Relaxed point defects in CaZnH2SiO5 (Cc)

Each is one defect in a periodic cell, named by the atoms that it adds and removes. Nearby atoms may have rearranged, and its site needn't be the most stable one. Unless it was free, the lattice is the bulk crystal's, which may come from another functional.

One O vacancy (Ca8H16O39Si8Zn8, charge +2), relaxed in r2SCAN:
79
Lattice="-10.2225 0 0.002 -3.7972 7.931 5.2687 3.7972 7.931 -5.2687" pbc="T T T"
O 0.026 7.278 -4.139
O -5.198 7.287 -4.017
H -4.308 7.741 -3.889
H 0.883 7.759 -3.937
O 0.055 10.187 -3.563
O -2.963 8.609 -3.514
O 2.285 8.673 -3.541
O -5.111 10.237 -3.55
Si 1.65 10.131 -3.196
Si -3.439 10.106 -3.149
H -5.627 9.759 -2.88
Ca -7.13 6.67 -2.654
Ca -1.72 6.717 -2.653
H -0.472 9.251 -2.171
H -3.996 7.646 -1.726
O -5.813 2.566 -1.595
O -3.394 10.399 -1.573
O -8.322 10.497 -1.632
O -3.261 4.603 -1.512
O -8.363 4.683 -1.502
O -0.703 12.537 -1.527
O -5.864 12.594 -1.488
O -0.679 8.603 -1.449
H 0.193 8.129 -1.246
O -5.721 5.681 -1.007
O -8.682 7.237 -0.981
O -3.513 7.172 -1.033
O -3.171 13.559 -0.964
O -0.598 5.639 -0.913
O -8.3 13.614 -0.87
Zn -1.584 3.939 -0.715
Zn -6.738 3.979 -0.663
Zn -9.262 11.913 -0.658
Si -4.15 5.645 -0.626
Si -9.223 5.759 -0.576
Zn -4.207 11.931 -0.649
Si -1.573 13.624 -0.627
Si -6.696 13.697 -0.556
Ca -0.041 1.088 -0.051
Ca -5.079 1.141 0.042
Ca -7.812 9.113 0.134
Ca -2.458 9.144 0.123
H -6.251 6.659 0.407
H -3.588 14.566 0.391
H -1.112 6.613 0.46
H -8.83 14.543 0.534
O -3.905 5.421 0.943
O -1.344 13.267 0.941
O -8.962 5.411 0.989
O -6.426 13.327 1.005
O -1.322 3.303 1.135
O -6.445 7.352 1.08
O -3.901 11.228 1.143
O -6.466 3.275 1.187
O -1.324 7.251 1.188
O -9.005 11.177 1.153
H -5.558 7.778 1.314
H -10.682 7.726 1.424
O -4.176 8.637 1.615
O -9.355 8.642 1.732
O -6.346 10.186 1.657
O -11.469 10.224 1.777
Zn -4.723 3.943 1.924
Zn -7.32 11.868 1.914
Zn -10.047 4.173 1.959
Si -4.752 10.103 2.014
Zn -2.259 11.885 1.967
Si -9.874 10.134 2.114
Ca -8.259 6.799 2.701
Ca -3.161 6.779 2.681
H -6.84 9.248 3.085
H -11.971 9.256 3.133
O -4.526 10.436 3.59
O -12.164 8.591 3.844
O -7.038 8.602 3.81
H -11.292 8.123 4.04
H -6.179 8.106 3.992
O -9.918 7.231 4.334
O -4.826 7.179 4.278

One Ca vacancy (Ca7H16O40Si8Zn8, charge -2), loosely relaxed in r2SCAN:
79
Lattice="-10.2225 0 0.002 -3.7972 7.931 5.2687 3.7972 7.931 -5.2687" pbc="T T T"
O -0.085 7.271 -4.077
O -5.015 7.011 -3.882
H -4.311 7.711 -3.859
H 0.814 7.8 -3.871
O -2.877 8.673 -3.658
O 1.984 8.613 -3.577
O -0.04 10.247 -3.597
O -5.051 10.218 -3.383
Si 1.565 10.125 -3.254
Si -3.446 10.129 -3.23
Ca -7.034 6.898 -2.718
Ca -1.932 6.785 -2.616
H -5.56 9.308 -2.261
H -0.512 9.246 -2.187
O -5.801 2.546 -1.67
O -8.437 10.446 -1.66
O -3.076 10.447 -1.674
O -8.378 4.639 -1.517
O -3.259 4.647 -1.47
O -0.679 8.578 -1.473
O -5.809 8.652 -1.505
O -5.85 12.481 -1.529
O -0.727 12.525 -1.477
H 0.2 8.117 -1.296
H -4.969 8.158 -1.286
O -8.656 7.204 -0.978
O -3.545 7.228 -0.988
O -3.212 13.5 -0.996
O -5.711 5.683 -0.949
O -0.602 5.664 -0.945
O -8.229 13.586 -0.947
Zn -4.165 11.807 -0.798
Zn -1.549 3.913 -0.673
Zn -6.702 3.993 -0.724
Zn -9.248 11.923 -0.716
Si -9.225 5.734 -0.605
Si -4.114 5.765 -0.58
Si -6.627 13.619 -0.611
Si -1.627 13.631 -0.621
Ca -5.05 1.127 0.005
Ca -7.639 9.087 -0.003
Ca -2.518 9.078 0.059
H -6.221 6.634 0.386
H -1.114 6.609 0.451
H -8.727 14.513 0.507
H -3.696 14.548 0.482
O -9.003 5.386 0.97
O -3.919 5.48 1.01
O -3.846 11.151 1.015
O -6.362 13.282 0.959
O -1.406 13.341 0.966
O -6.462 3.338 1.108
O -6.421 7.28 1.119
O -8.967 11.255 1.126
O -1.434 3.383 1.195
O -1.311 7.263 1.171
H -5.546 7.739 1.345
H -10.668 7.727 1.378
O -4.21 8.642 1.617
O -9.273 8.673 1.642
O -6.328 10.216 1.617
O -11.408 10.253 1.649
Zn -9.902 3.888 1.865
Zn -4.783 4.002 1.933
Zn -2.263 11.886 1.938
Si -4.734 10.135 1.999
Si -9.825 10.151 2.022
Zn -7.295 11.897 1.96
Ca -8.215 6.784 2.641
Ca -3.18 6.91 2.787
H -6.798 9.228 3.114
H -11.89 9.278 3.15
O -4.478 10.587 3.502
O -12.038 8.549 3.783
O -6.991 8.568 3.816
H -11.163 8.103 3.926
H -6.072 8.072 4.028
O -4.945 7.156 4.182
O -9.814 7.139 4.266

One Ca vacancy (Ca7H16O40Si8Zn8, charge -1, atomic moments summing to 0.9 μB), loosely relaxed in r2SCAN:
79
Lattice="-10.2225 0 0.002 -3.7972 7.931 5.2687 3.7972 7.931 -5.2687" pbc="T T T"
O -0.092 7.272 -4.084
O -5.017 7 -3.888
H -4.328 7.711 -3.871
H 0.801 7.781 -3.884
O -2.879 8.686 -3.651
O 2.004 8.613 -3.575
O -0.028 10.249 -3.614
O -5.055 10.217 -3.393
Si 1.57 10.142 -3.271
Si -3.447 10.139 -3.229
Ca -7.006 6.859 -2.685
Ca -1.947 6.785 -2.625
H -5.571 9.291 -2.25
H -0.516 9.247 -2.193
O -5.804 2.552 -1.675
O -8.427 10.448 -1.682
O -3.115 10.458 -1.661
O -8.369 4.646 -1.517
O -3.253 4.649 -1.476
O -5.811 8.643 -1.496
O -0.686 8.586 -1.477
O -5.838 12.491 -1.549
O -0.725 12.532 -1.48
H 0.19 8.124 -1.294
H -4.965 8.158 -1.277
O -0.598 5.667 -0.964
O -8.656 7.213 -0.991
O -3.544 7.233 -0.984
O -3.205 13.51 -0.992
O -8.227 13.566 -0.959
O -5.703 5.678 -0.939
Zn -4.172 11.833 -0.785
Zn -1.547 3.939 -0.692
Zn -6.697 3.992 -0.719
Zn -9.249 11.914 -0.715
Si -9.223 5.741 -0.613
Si -4.105 5.767 -0.578
Si -6.626 13.616 -0.618
Si -1.625 13.616 -0.605
Ca -5.067 1.127 -0.005
Ca -7.641 9.087 0.004
Ca -2.509 9.064 0.057
H -6.221 6.628 0.396
H -1.115 6.607 0.453
H -8.724 14.498 0.505
H -3.708 14.543 0.48
O -6.359 13.265 0.948
O -9.011 5.395 0.961
O -3.897 5.478 1.011
O -3.851 11.167 1.021
O -1.41 13.327 0.975
O -6.46 3.348 1.122
O -6.424 7.276 1.126
O -8.97 11.243 1.114
O -1.404 3.359 1.157
O -1.31 7.257 1.176
H -5.551 7.734 1.349
H -10.667 7.722 1.383
O -4.208 8.644 1.635
O -9.275 8.668 1.642
O -6.332 10.22 1.635
O -1.192 10.246 1.646
Zn -9.886 3.896 1.858
Zn -4.775 4.011 1.92
Si -9.83 10.146 2.019
Si -4.74 10.135 1.979
Zn -7.314 11.906 1.957
Zn -2.254 11.868 1.965
Ca -8.23 6.785 2.636
Ca -3.159 6.9 2.786
H -6.806 9.231 3.112
H -11.9 9.276 3.164
O -4.445 10.616 3.484
O -12.048 8.547 3.797
O -6.994 8.578 3.821
H -11.17 8.104 3.94
H -6.089 8.09 4.042
O -4.934 7.163 4.235
O -9.823 7.141 4.268

One Zn vacancy (Ca8H16O40Si8Zn7, charge -2), loosely relaxed in r2SCAN:
79
Lattice="-10.2225 0 0.002 -3.7972 7.931 5.2687 3.7972 7.931 -5.2687" pbc="T T T"
O -0.072 7.211 -4.115
O -5.201 7.256 -4.101
H -4.336 7.71 -3.887
H 0.806 7.693 -3.894
O -2.848 8.592 -3.563
O 2.093 8.551 -3.599
O -5.061 10.015 -3.527
O -0.041 10.135 -3.516
Si 1.588 10.066 -3.254
Si -3.492 10.053 -3.233
Ca -7.02 6.778 -2.608
Ca -1.872 6.775 -2.545
H -5.579 9.272 -2.284
H -0.516 9.236 -2.181
O -5.847 2.578 -1.661
O -0.632 2.597 -1.721
O -8.416 10.419 -1.673
O -3.183 10.456 -1.677
O -8.345 4.724 -1.635
O -3.221 4.641 -1.482
O -5.821 8.64 -1.492
O -0.662 12.598 -1.544
O -0.679 8.591 -1.434
O -5.769 12.716 -1.425
H 0.214 8.121 -1.27
H -4.979 8.164 -1.26
O -8.691 7.278 -1.06
O -5.692 5.644 -0.952
O -3.11 13.569 -0.976
O -0.54 5.677 -0.864
O -3.538 7.198 -0.944
O -8.279 13.611 -0.91
Zn -4.189 11.875 -0.838
Zn -9.205 11.904 -0.742
Zn -6.79 4.016 -0.643
Zn -1.514 3.995 -0.641
Si -4.104 5.724 -0.579
Si -9.14 5.774 -0.595
Si -6.674 13.721 -0.552
Si -1.526 13.683 -0.628
Ca -5.106 1.158 0.043
Ca -7.649 9.077 0.023
Ca -2.518 9.077 0.024
Ca -10.236 1.274 0.115
H -8.8 14.538 0.443
H -3.661 14.506 0.422
H -6.256 6.613 0.505
H -1.049 6.606 0.49
O -8.64 5.433 0.865
O -1.273 13.328 0.935
O -1.421 3.092 0.997
O -3.91 5.387 1
O -3.872 11.214 1.038
O -6.519 13.408 1.046
O -6.426 3.204 1.091
O -8.971 11.214 1.116
O -6.422 7.297 1.195
O -1.278 7.271 1.196
H -5.542 7.75 1.371
H -10.642 7.768 1.401
O -4.165 8.662 1.631
O -9.293 8.658 1.669
O -6.311 10.224 1.674
O -1.211 10.226 1.655
Zn -4.787 3.909 1.936
Zn -2.228 11.907 1.863
Si -9.844 10.14 2.04
Si -4.707 10.148 2.003
Zn -7.316 11.897 1.957
Ca -8.364 6.644 2.679
Ca -3.133 6.796 2.682
H -6.86 9.209 3.068
H -11.982 9.279 3.111
O -12.184 8.636 3.83
O -7.054 8.577 3.8
H -6.182 8.108 3.996
H -11.304 8.162 4.049
O -4.788 7.236 4.262
O -10 7.304 4.325

One Zn vacancy (Ca8H16O40Si8Zn7, charge -1, atomic moments summing to 0.9 μB), loosely relaxed in r2SCAN:
79
Lattice="-10.2225 0 0.002 -3.7972 7.931 5.2687 3.7972 7.931 -5.2687" pbc="T T T"
O -0.09 7.204 -4.097
O -5.191 7.275 -4.119
H -4.331 7.73 -3.901
H 0.784 7.669 -3.859
O -2.861 8.634 -3.562
O -5.04 10.076 -3.584
O 2.083 8.53 -3.517
O -0.04 10.146 -3.495
Si -3.466 10.108 -3.232
Si 1.586 10.063 -3.228
Ca -6.961 6.762 -2.619
Ca -1.907 6.766 -2.566
H -5.583 9.288 -2.256
H -0.515 9.229 -2.179
O -5.815 2.532 -1.677
O -8.408 10.437 -1.659
O -3.196 10.486 -1.673
O -8.342 4.64 -1.603
O -3.234 4.65 -1.495
O -5.803 8.644 -1.499
O -0.662 12.613 -1.527
O -5.761 12.737 -1.462
O -0.694 8.578 -1.441
H -4.952 8.177 -1.27
H 0.179 8.133 -1.24
O -8.65 7.209 -1.014
O -3.552 7.205 -0.961
O -5.695 5.637 -0.949
O -0.562 5.633 -0.905
O -8.281 13.626 -0.912
O -3.114 13.586 -0.95
Zn -4.195 11.902 -0.812
Zn -6.714 3.964 -0.694
Zn -1.57 3.954 -0.659
Si -9.182 5.705 -0.663
Zn -9.208 11.918 -0.725
Si -4.103 5.73 -0.578
Si -6.674 13.724 -0.568
Si -1.528 13.691 -0.607
Ca -7.621 9.105 0.03
Ca -2.538 9.083 0.024
Ca -5.081 1.157 0.05
Ca -10.255 1.25 0.093
H -3.673 14.497 0.443
H -8.787 14.562 0.415
H -6.249 6.605 0.501
H -1.075 6.595 0.492
O -8.708 5.483 0.861
O -1.418 3.045 0.979
O -3.887 5.393 0.996
O -3.872 11.206 1.04
O -1.275 13.328 0.957
O -6.507 13.397 1.025
O -6.411 3.255 1.096
O -8.971 11.209 1.115
O -6.431 7.284 1.192
O -1.289 7.268 1.185
H -5.552 7.741 1.378
H -10.646 7.753 1.383
O -9.283 8.637 1.637
O -4.183 8.65 1.625
O -6.317 10.224 1.675
O -1.204 10.208 1.652
Zn -2.217 11.884 1.845
Zn -7.32 11.901 1.944
Zn -4.768 3.94 1.952
Si -9.835 10.116 2.02
Si -4.714 10.14 1.999
Ca -8.344 6.705 2.738
Ca -3.142 6.804 2.688
H -6.85 9.226 3.079
H -11.986 9.284 3.106
O -4.439 10.516 3.545
O -12.187 8.642 3.827
O -7.043 8.586 3.807
H -6.17 8.115 4.003
H -11.306 8.175 4.047
O -4.792 7.247 4.289
O -9.993 7.313 4.336

One H vacancy (Ca8H15O40Si8Zn8, charge -1), loosely relaxed in r2SCAN:
79
Lattice="-10.2225 0 0.002 -3.7972 7.931 5.2687 3.7972 7.931 -5.2687" pbc="T T T"
O -5.158 7.27 -4.118
O -0.064 7.278 -4.109
H -4.294 7.746 -3.895
H 0.814 7.745 -3.904
O 2.146 8.647 -3.652
O -2.94 8.634 -3.626
O 0.028 10.206 -3.586
Si -3.501 10.122 -3.281
Si 1.622 10.12 -3.23
Ca -1.894 6.781 -2.61
Ca -6.935 6.899 -2.533
H -0.484 9.251 -2.195
O -5.841 2.51 -1.667
O -0.685 2.524 -1.657
O -8.416 10.462 -1.654
O -3.302 10.482 -1.708
O -8.37 4.623 -1.481
O -3.262 4.564 -1.478
O -0.689 8.602 -1.474
O -5.813 12.579 -1.516
O -0.715 12.572 -1.477
O -5.925 8.575 -1.376
H 0.182 8.131 -1.262
H -5.041 8.211 -1.223
O -0.596 5.636 -0.963
O -3.443 7.139 -0.967
O -8.7 7.215 -1.006
O -8.263 13.58 -0.96
O -5.671 5.621 -0.923
O -3.157 13.584 -0.927
Zn -6.698 3.962 -0.685
Zn -1.573 3.956 -0.686
Zn -9.264 11.899 -0.685
Zn -4.157 11.891 -0.701
Si -9.225 5.741 -0.599
Si -4.075 5.708 -0.581
Si -6.67 13.667 -0.603
Si -1.56 13.681 -0.571
Ca -5.088 1.168 0.043
Ca -7.577 9.074 -0.004
Ca -2.579 9.068 -0.015
Ca -10.184 1.147 0.054
H -1.123 6.627 0.433
H -8.754 14.552 0.433
H -3.667 14.552 0.443
H -6.206 6.621 0.453
O -9.015 5.438 0.984
O -3.841 5.378 0.997
O -6.441 13.319 0.97
O -1.322 13.371 1.006
O -6.347 3.254 1.112
O -1.316 3.292 1.144
O -9 11.247 1.145
O -3.87 11.226 1.131
O -6.397 7.196 1.238
O -1.308 7.28 1.153
H -10.656 7.747 1.348
O -8.802 2.385 1.432
H -5.553 7.718 1.391
O -9.29 8.653 1.632
O -4.169 8.651 1.647
O -6.32 10.214 1.709
O -1.221 10.211 1.654
Zn -9.843 3.933 1.932
Zn -2.188 11.908 1.943
Zn -4.746 3.958 1.961
Si -9.849 10.122 2.023
Si -4.721 10.124 2.039
Zn -7.327 11.886 1.951
Ca -8.27 6.796 2.672
Ca -3.155 6.793 2.664
H -11.954 9.244 3.059
H -6.836 9.255 3.079
O -12.148 8.587 3.776
O -7.037 8.608 3.805
H -11.276 8.13 3.989
H -6.168 8.134 4.008
O -9.911 7.214 4.291
O -4.805 7.216 4.274

One Si vacancy (Ca8H16O40Si7Zn8, charge -4), loosely relaxed in r2SCAN:
79
Lattice="-10.2225 0 0.002 -3.7972 7.931 5.2687 3.7972 7.931 -5.2687" pbc="T T T"
O -0.004 7.395 -4.067
O -5.218 7.189 -4.023
H -4.359 7.644 -3.92
H 0.87 7.846 -3.871
O -2.809 8.681 -3.695
O -5.018 10.129 -3.681
O 2.224 8.708 -3.613
O 0.071 10.293 -3.566
Si -3.436 10.097 -3.253
Si 1.67 10.185 -3.244
Ca -1.902 6.886 -2.683
Ca -6.93 6.805 -2.648
H -5.53 9.237 -2.161
H -0.479 9.314 -2.174
O -5.655 12.574 -1.767
O -3.174 10.41 -1.72
O -8.367 10.478 -1.654
O -8.405 4.638 -1.611
O -5.75 8.621 -1.416
O -0.662 8.669 -1.446
O -0.863 12.43 -1.402
O -3.405 4.456 -1.315
H 0.199 8.175 -1.286
H -4.906 8.094 -1.249
O -8.666 7.231 -1.081
O -0.611 5.674 -0.99
O -3.55 7.137 -0.986
O -5.753 5.66 -0.893
O -8.535 13.686 -0.873
Zn -1.585 3.972 -0.756
Zn -6.774 3.973 -0.727
Si -9.226 5.755 -0.697
Zn -9.204 11.965 -0.69
O -3.243 13.634 -0.724
Si -1.626 13.639 -0.569
Si -4.15 5.699 -0.529
Zn -4.9 12.462 -0.105
Ca -10.089 1 0.024
Ca -5.03 1.273 -0.014
Ca -7.645 9.071 0.04
Ca -2.608 9.172 -0.008
H -8.638 14.201 -0.035
H -1.102 6.672 0.362
H -6.308 6.564 0.498
H -3.62 14.669 0.46
O -8.927 5.381 0.832
O -1.309 13.365 1.007
O -6.423 3.309 1.073
O -1.302 3.349 1.106
O -3.974 5.457 1.071
O -1.303 7.323 1.079
O -3.871 11.092 1.105
O -8.905 11.199 1.117
O -6.51 7.224 1.207
H -10.653 7.797 1.304
H -5.628 7.667 1.416
O -5.907 13.052 1.415
O -1.175 10.289 1.499
O -4.247 8.586 1.613
O -9.321 8.65 1.556
O -6.357 10.123 1.691
Zn -2.25 11.889 1.82
Zn -9.759 3.886 1.882
Zn -7.274 11.921 1.945
Zn -4.834 3.978 2.024
Si -9.85 10.127 1.965
Si -4.76 10.064 2.041
Ca -3.046 6.882 2.707
Ca -8.458 6.592 2.819
H -6.837 9.174 3.033
H -12 9.314 3.159
O -9.671 10.525 3.525
O -4.548 10.407 3.617
O -12.274 8.627 3.78
O -7.022 8.571 3.795
H -6.165 8.054 3.966
O -4.863 7.157 4.216
H -10.692 7.691 4.203
O -9.741 7.525 4.276

One Si vacancy (Ca8H16O40Si7Zn8, charge -3, atomic moments summing to 0.9 μB), loosely relaxed in r2SCAN:
79
Lattice="-10.2225 0 0.002 -3.7972 7.931 5.2687 3.7972 7.931 -5.2687" pbc="T T T"
O -5.224 7.16 -4.06
O -0.017 7.403 -4.071
H -4.37 7.619 -3.94
H 0.858 7.859 -3.876
O -2.857 8.713 -3.656
O -5.071 10.186 -3.651
O 2.219 8.729 -3.636
O 0.044 10.277 -3.588
Si 1.642 10.193 -3.251
Si -3.476 10.145 -3.234
Ca -6.929 6.816 -2.655
Ca -1.921 6.889 -2.661
H -5.555 9.255 -2.168
H -0.489 9.311 -2.182
O -8.37 10.488 -1.665
O -3.266 10.473 -1.691
O -5.573 12.503 -1.733
O -0.752 2.47 -1.63
O -8.399 4.629 -1.549
O -0.675 8.671 -1.451
O -3.39 4.503 -1.358
O -5.768 8.632 -1.428
O -0.871 12.429 -1.408
H -4.918 8.118 -1.252
H 0.186 8.177 -1.285
O -8.668 7.229 -1.065
O -0.61 5.67 -0.998
O -3.56 7.165 -0.983
O -5.751 5.673 -0.907
O -8.461 13.613 -0.935
Zn -1.601 3.972 -0.764
O -3.255 13.63 -0.757
Zn -6.737 3.975 -0.724
Si -9.233 5.761 -0.669
Zn -9.256 11.94 -0.68
Si -1.634 13.626 -0.561
Si -4.149 5.718 -0.54
H -8.557 14.145 -0.104
Ca -10.065 0.98 0.007
Ca -5.082 1.215 -0.008
Ca -7.649 9.085 0.035
Ca -2.613 9.184 -0.003
Zn -4.778 12.508 -0.009
H -1.117 6.673 0.356
H -6.276 6.588 0.463
H -3.625 14.685 0.458
O -8.985 5.419 0.89
O -1.344 13.36 1.018
O -6.454 3.343 1.099
O -1.349 3.402 1.126
O -3.963 5.457 1.054
O -1.315 7.319 1.078
O -3.857 11.119 1.143
O -8.908 11.191 1.119
O -6.477 7.246 1.178
H -10.666 7.778 1.31
O -5.936 13.087 1.349
H -5.595 7.691 1.392
O -1.166 10.271 1.528
O -9.298 8.64 1.593
O -4.227 8.596 1.624
O -6.344 10.144 1.699
Zn -9.832 3.925 1.825
Zn -7.275 11.933 1.927
Zn -2.217 11.875 1.889
Zn -4.826 3.984 2.002
Si -9.837 10.119 1.985
Si -4.75 10.064 2.06
Ca -8.333 6.686 2.736
Ca -3.056 6.866 2.695
H -6.837 9.201 3.046
H -11.964 9.246 3.164
O -9.657 10.495 3.552
O -12.219 8.567 3.804
O -7.033 8.572 3.786
H -6.168 8.073 3.975
O -4.875 7.141 4.221
H -10.664 7.538 4.17
O -9.715 7.345 4.269

One interstitial O atom (Ca8H16O41Si8Zn8, charge -2), loosely relaxed in r2SCAN:
81
Lattice="-10.2225 0 0.002 -3.7972 7.931 5.2687 3.7972 7.931 -5.2687" pbc="T T T"
O -5.166 7.356 -4.096
O -0.132 7.562 -4.083
H 0.016 6.086 -3.999
H -4.265 7.803 -3.871
H 0.754 7.936 -3.931
O -2.974 8.668 -3.601
O 2.303 8.764 -3.607
O -5.069 10.267 -3.569
O 0.097 10.312 -3.566
Si -3.47 10.169 -3.216
Si 1.691 10.211 -3.236
Ca -1.771 6.727 -2.687
Ca -7.061 6.803 -2.675
H -5.6 9.253 -2.175
H -0.458 9.253 -2.204
O -8.282 10.529 -1.657
O -3.2 10.569 -1.684
O -0.592 12.667 -1.578
O -3.251 4.577 -1.513
O -5.79 8.588 -1.468
O -8.404 4.613 -1.448
O -0.652 8.676 -1.423
O -5.773 12.647 -1.422
H -4.924 8.097 -1.303
H 0.187 8.148 -1.266
O -3.021 13.547 -1.196
O -5.699 5.641 -1.057
O -3.537 7.184 -1.072
O -8.269 13.601 -1.076
O -8.667 7.201 -1.01
Zn -1.536 3.964 -0.764
O -0.609 5.685 -0.824
Zn -6.703 3.97 -0.748
Si -4.108 5.724 -0.668
Zn -9.241 11.936 -0.706
Si -9.22 5.742 -0.553
Si -6.722 13.732 -0.602
Si -1.515 13.703 -0.638
Zn -4.097 12.097 -0.421
Ca -10.151 1.198 0.017
Ca -2.577 9.05 -0.025
Ca -7.685 9.06 0.022
Ca -5.08 1.184 0.077
H -6.32 6.572 0.407
H -1.13 6.618 0.458
H -8.773 14.599 0.5
O -3.928 5.418 0.914
O -3.854 10.686 0.904
O -1.237 13.292 0.908
O -8.965 5.445 1.025
O -6.724 13.438 0.984
O -6.402 3.28 1.071
O -1.267 3.389 1.119
O -6.524 7.218 1.121
O -8.995 11.201 1.085
O -1.346 7.283 1.172
H -5.613 7.64 1.389
H -10.7 7.761 1.378
O -4.02 13.056 1.516
O -9.357 8.657 1.621
O -4.383 8.394 1.721
O -6.386 10.162 1.679
O -1.262 10.288 1.697
Zn -4.793 4 1.937
Zn -7.326 11.875 1.918
Zn -2.422 11.976 1.903
Zn -9.828 4.007 2.022
Si -4.788 9.94 1.986
Si -9.889 10.147 2.007
Ca -3.171 6.738 2.653
Ca -8.266 6.802 2.74
H -11.974 9.297 3.038
H -6.858 9.262 3.065
O -4.505 10.426 3.523
O -9.596 10.473 3.572
O -12.162 8.634 3.757
O -7.053 8.627 3.802
H -11.283 8.16 3.963
H -6.192 8.164 4.038
O -9.973 7.281 4.285
O -4.762 7.269 4.331

One interstitial O atom (Ca8H16O41Si8Zn8, charge -1, atomic moments summing to 0.9 μB), loosely relaxed in r2SCAN:
81
Lattice="-10.2225 0 0.002 -3.7972 7.931 5.2687 3.7972 7.931 -5.2687" pbc="T T T"
O -5.2 7.295 -4.134
O -0.113 7.409 -4.084
H -0.038 6.146 -4.013
H -4.313 7.738 -3.925
H 0.773 7.805 -3.905
O -2.968 8.627 -3.668
O 2.249 8.699 -3.615
O -5.078 10.237 -3.608
O 0.063 10.242 -3.594
O -0.154 5.214 -3.388
Si -3.48 10.11 -3.274
Si 1.656 10.156 -3.245
Ca -7.042 6.794 -2.64
Ca -1.891 6.784 -2.608
H -0.485 9.248 -2.184
H -5.608 9.253 -2.204
O -5.787 2.546 -1.678
O -3.225 10.441 -1.712
O -8.336 10.501 -1.671
O -0.637 12.631 -1.575
O -3.234 4.661 -1.528
O -5.8 8.606 -1.48
O -5.818 12.587 -1.48
O -8.381 4.642 -1.434
O -0.683 8.649 -1.422
H -4.928 8.133 -1.286
H 0.169 8.144 -1.246
O -3.085 13.504 -1.129
O -5.699 5.658 -1.008
O -8.667 7.221 -0.992
O -3.563 7.228 -1.01
O -8.281 13.609 -1.029
O -0.604 5.708 -0.771
Zn -4.112 11.905 -0.767
Zn -6.695 3.975 -0.725
Zn -1.549 3.995 -0.744
Zn -9.253 11.93 -0.715
Si -4.111 5.751 -0.628
Si -6.704 13.7 -0.619
Si -1.547 13.685 -0.65
Si -9.206 5.76 -0.53
Ca -5.067 1.127 0.044
Ca -10.202 1.177 0.001
Ca -7.674 9.085 0.021
Ca -2.563 9.095 0.045
H -6.264 6.613 0.412
H -8.809 14.558 0.433
H -1.113 6.634 0.482
O -3.901 5.409 0.943
O -3.884 10.992 0.941
O -1.263 13.321 0.906
O -8.933 5.434 1.04
O -6.593 13.396 0.965
O -6.408 3.262 1.081
O -1.292 3.319 1.099
O -6.458 7.265 1.129
O -8.999 11.232 1.1
O -1.334 7.303 1.196
H -5.574 7.713 1.349
H -10.688 7.778 1.404
O -9.336 8.674 1.624
O -4.254 8.562 1.652
O -6.365 10.203 1.674
O -1.248 10.281 1.714
Zn -9.864 3.99 1.948
Zn -4.77 3.961 1.914
Zn -7.334 11.9 1.926
Zn -2.305 11.975 1.933
Si -4.765 10.065 1.979
Si -9.868 10.157 2.023
Ca -8.246 6.821 2.711
Ca -3.176 6.774 2.65
H -11.975 9.3 3.062
H -6.843 9.27 3.073
O -4.492 10.488 3.527
O -12.169 8.636 3.777
O -7.032 8.625 3.801
H -6.166 8.139 4.008
H -11.301 8.162 3.971
O -9.941 7.235 4.25
O -4.823 7.252 4.259

One interstitial Ca atom (Ca9H16O40Si8Zn8, charge +2), loosely relaxed in r2SCAN:
81
Lattice="-10.2225 0 0.002 -3.7972 7.931 5.2687 3.7972 7.931 -5.2687" pbc="T T T"
O -5.228 7.241 -4.214
O -0.13 7.11 -4.014
H -4.353 7.677 -3.951
H 0.727 7.579 -3.802
O 2.143 8.599 -3.836
O -3.06 8.562 -3.56
O -5.118 10.199 -3.627
Si 1.57 10.075 -3.463
Si -3.54 10.08 -3.231
Ca -6.993 6.782 -2.681
Ca -1.956 6.802 -2.544
H -5.62 9.258 -2.273
H -0.383 9.377 -1.932
O -8.668 10.332 -1.859
O -3.313 10.44 -1.671
O -0.942 2.556 -1.643
O -3.174 4.748 -1.608
O -0.786 12.389 -1.604
O -8.351 4.64 -1.528
O -5.823 8.612 -1.547
O -5.917 12.454 -1.511
Ca -3.354 2.471 -1.364
O -0.666 8.592 -1.434
H -4.951 8.177 -1.3
H 0.203 8.117 -1.241
O -5.684 5.616 -1.024
O -0.5 5.811 -0.974
O -8.562 7.252 -1.033
O -8.349 13.529 -1.041
O -3.204 13.468 -0.97
O -3.575 7.27 -0.924
Zn -9.301 11.839 -0.815
Si -6.743 13.665 -0.755
Zn -6.696 3.958 -0.717
Zn -4.242 11.842 -0.701
Si -1.613 13.471 -0.691
Zn -1.349 4.198 -0.641
Si -9.119 5.799 -0.619
Si -4.109 5.776 -0.642
Ca -7.632 9.13 -0.059
Ca -10.132 1.172 -0.032
Ca -5.405 0.879 0.062
Ca -2.545 9.132 0.054
H -8.826 14.508 0.348
H -6.213 6.674 0.392
H -1.028 6.724 0.389
H -3.725 14.376 0.548
O -6.446 13.538 0.841
O -3.86 5.334 0.9
O -8.929 5.41 0.943
O -1.284 13.295 0.878
O -3.719 2.301 1.114
O -6.442 3.157 1.064
O -1.27 3.289 1.068
O -6.401 7.329 1.106
O -1.251 7.333 1.136
O -8.995 11.271 1.057
O -3.89 11.273 1.167
H -5.533 7.801 1.316
H -10.605 7.803 1.362
O -9.232 8.694 1.592
O -6.384 10.366 1.627
Zn -7.345 12.116 1.65
O -4.229 8.704 1.676
O -11.413 10.241 1.723
Zn -4.764 3.87 1.801
Zn -9.828 3.972 1.889
Zn -2.195 11.923 1.909
Si -9.807 10.15 1.983
Si -4.796 10.181 2.008
Ca -3.094 6.773 2.512
Ca -8.191 6.814 2.62
H -11.96 9.276 2.985
O -9.463 10.47 3.569
O -12.17 8.625 3.712
H -5.64 7.602 3.841
H -11.327 8.073 3.831
O -10.031 7.179 4.006
O -4.831 7.048 4.085
O -7.073 8.254 4.077
H -6.784 8.096 4.985
